Relaxed structures: I41md NbP(001) on Fm-3m Cu(100)

5 cells of NbP(001) on 9 of Cu(100), with [120] along [011]; the film is strained by +1.6% and +1.6% in the plane and −1.4% along its normal. The learned potential PET-MAD placed the film on the substrate, for up to three pairs of terminations. DFT then relaxed up to 6 Å on each side of the interface, with the rest of the substrate held and the rest of the film rigid, and the same atoms of each slab alone.

The interface (63 Cu, 25 Nb and 25 P atoms), relaxed in r2SCAN+rVV10:
113
Lattice="7.5718 0 0 0 7.5718 0 0 0 38.4" pbc="T T F"
Cu 0 2.523 6.841
Cu 2.524 2.523 6.841
Cu 5.048 2.523 6.841
Cu 0 5.047 6.841
Cu 2.524 5.047 6.841
Cu 5.048 5.047 6.841
Cu 0 7.57 6.841
Cu 2.524 7.57 6.841
Cu 5.048 7.57 6.841
Cu 1.261 1.261 8.559
Cu 3.785 1.261 8.559
Cu 6.309 1.261 8.559
Cu 1.261 3.784 8.559
Cu 3.785 3.784 8.559
Cu 6.309 3.784 8.559
Cu 1.261 6.308 8.559
Cu 3.785 6.308 8.559
Cu 6.309 6.308 8.559
Cu 0.001 0.001 10.337
Cu 2.525 0.001 10.337
Cu 5.048 0.001 10.337
Cu 0.001 2.525 10.337
Cu 2.525 2.525 10.337
Cu 5.048 2.525 10.337
Cu 0.001 5.049 10.337
Cu 2.525 5.049 10.337
Cu 5.048 5.049 10.337
Cu 1.262 1.262 12.091
Cu 3.786 1.262 12.091
Cu 6.31 1.262 12.091
Cu 1.262 3.786 12.091
Cu 3.786 3.786 12.091
Cu 6.31 3.786 12.091
Cu 1.262 6.31 12.091
Cu 3.786 6.31 12.091
Cu 6.31 6.31 12.091
Cu 2.518 0.001 13.867
Cu 5.053 0.006 13.866
Cu 0.001 2.53 13.866
Cu 2.524 2.524 13.886
Cu 5.048 2.519 13.866
Cu 2.53 5.045 13.868
Cu 7.567 5.043 13.867
Cu 5.04 5.055 13.872
Cu 0.007 7.565 13.872
Cu 1.23 1.235 15.625
Cu 3.813 1.231 15.613
Cu 1.234 3.816 15.615
Cu 3.818 3.811 15.626
Cu 6.31 6.311 15.587
Cu 6.338 1.296 15.657
Cu 6.283 3.757 15.658
Cu 1.292 6.289 15.66
Cu 3.757 6.33 15.66
Cu 2.523 2.521 17.146
Cu 5.115 0.02 17.34
Cu 7.505 5.034 17.345
Cu 5.025 5.108 17.37
Cu 0.023 7.515 17.367
Cu 2.484 0.035 17.534
Cu 5.011 2.469 17.537
Cu 0.038 2.584 17.54
Cu 2.566 5.006 17.527
Nb 7.022 1.005 19.607
Nb 2.537 2.523 19.567
Nb 5.625 4.04 19.605
Nb 1.022 5.613 19.596
Nb 4.052 7.001 19.595
P 1.779 0.275 20.438
P 4.775 1.763 20.424
P 0.3 3.282 20.425
P 3.296 4.769 20.439
P 6.323 6.308 20.444
Nb 6.323 2.522 22.336
Nb 3.29 1.007 22.354
Nb 1.785 4.037 22.355
Nb 4.811 5.546 22.358
Nb 0.264 7.07 22.357
P 5.564 0.254 23.275
P 1.019 1.768 23.276
P 4.056 3.276 23.276
P 7.083 4.79 23.275
P 2.538 6.308 23.275
Nb 1.781 0.251 25.165
Nb 4.809 1.765 25.165
Nb 0.266 3.28 25.165
Nb 3.295 4.794 25.165
Nb 6.324 6.308 25.165
P 7.082 1.007 26.08
P 2.539 2.522 26.08
P 5.568 4.036 26.08
P 1.025 5.55 26.08
P 4.053 7.065 26.08
Nb 5.571 0.248 27.959
Nb 1.028 1.762 27.959
Nb 4.057 3.276 27.959
Nb 7.085 4.791 27.959
Nb 2.542 6.305 27.959
P 3.3 1.004 28.9
P 6.329 2.518 28.9
P 1.786 4.033 28.9
P 4.814 5.547 28.9
P 0.271 7.061 28.9
Nb 7.088 1.004 30.833
Nb 2.545 2.518 30.833
Nb 5.574 4.032 30.833
Nb 1.031 5.547 30.833
Nb 4.059 7.061 30.833
P 1.786 0.245 31.682
P 4.815 1.759 31.682
P 0.272 3.273 31.682
P 3.301 4.788 31.682
P 6.329 6.302 31.682

The strained slab of I41md NbP(001) alone (25 Nb and 25 P atoms), relaxed in r2SCAN+rVV10:
50
Lattice="7.5718 0 0 0 7.5718 0 0 0 25.6" pbc="T T F"
Nb 7.087 1.01 6.724
Nb 2.545 2.525 6.722
Nb 5.574 4.038 6.723
Nb 1.031 5.553 6.726
Nb 4.058 7.067 6.726
P 1.787 0.254 7.482
P 4.816 1.767 7.483
P 0.273 3.281 7.483
P 3.302 4.795 7.482
P 6.33 6.31 7.481
Nb 3.302 1.01 9.406
Nb 6.331 2.524 9.406
Nb 1.788 4.039 9.406
Nb 4.816 5.553 9.406
Nb 0.273 7.067 9.405
P 5.573 0.253 10.333
P 1.03 1.767 10.333
P 4.059 3.282 10.333
P 7.088 4.796 10.333
P 2.545 6.31 10.333
Nb 1.788 0.253 12.221
Nb 4.816 1.767 12.221
Nb 0.273 3.282 12.221
Nb 3.302 4.796 12.221
Nb 6.331 6.311 12.221
P 7.089 1.009 13.137
P 2.546 2.524 13.137
P 5.575 4.038 13.137
P 1.032 5.553 13.137
P 4.06 7.067 13.137
Nb 5.578 0.25 15.016
Nb 1.035 1.764 15.016
Nb 4.063 3.279 15.016
Nb 7.092 4.793 15.016
Nb 2.549 6.307 15.016
P 3.307 1.006 15.957
P 6.336 2.521 15.957
P 1.793 4.035 15.957
P 4.821 5.549 15.957
P 0.278 7.064 15.957
Nb 7.095 1.006 17.89
Nb 2.552 2.52 17.89
Nb 5.581 4.035 17.89
Nb 1.037 5.549 17.89
Nb 4.066 7.063 17.89
P 1.793 0.247 18.738
P 4.822 1.761 18.738
P 0.279 3.276 18.738
P 3.308 4.79 18.738
P 6.336 6.305 18.738
